Relaxed surfaces of Bi2O2ClI (P4/nmm)

Miller indices refer to the conventional cell with roughly a = 3.9 Å, c = 16.7 Å. A slab's termination, or an adsorbate's site, needn't be the most stable one. Unless it was free, the lattice is the bulk crystal's, which may come from another functional.

A (001) slab (4 Bi, 2 Cl, 2 I and 4 O atoms), relaxed in r2SCAN+rVV10:
12
Lattice="3.941 0 0 0 3.941 0 0 0 27.9018" pbc="T T F"
I 0.985 0.985 7.218
Bi 2.956 2.956 9.096
O 2.956 0.985 10.332
O 0.985 2.956 10.332
Bi 0.985 0.985 11.569
Cl 2.956 2.956 12.881
Cl 0.985 0.985 15.021
Bi 2.956 2.956 16.333
O 2.956 0.985 17.57
O 0.985 2.956 17.57
Bi 0.985 0.985 18.806
I 2.956 2.956 20.684

A (001) slab (4 Bi, 2 Cl, 2 I and 4 O atoms), relaxed in r2SCAN+rVV10:
12
Lattice="3.941 0 0 0 3.941 0 0 0 28.9129" pbc="T T F"
Cl 0.985 0.985 7.193
Bi 2.956 2.956 8.542
O 2.956 0.985 9.776
O 0.985 2.956 9.776
Bi 0.985 0.985 11.011
I 2.956 2.956 12.877
I 0.985 0.985 16.036
Bi 2.956 2.956 17.902
O 2.956 0.985 19.137
O 0.985 2.956 19.137
Bi 0.985 0.985 20.371
Cl 2.956 2.956 21.72
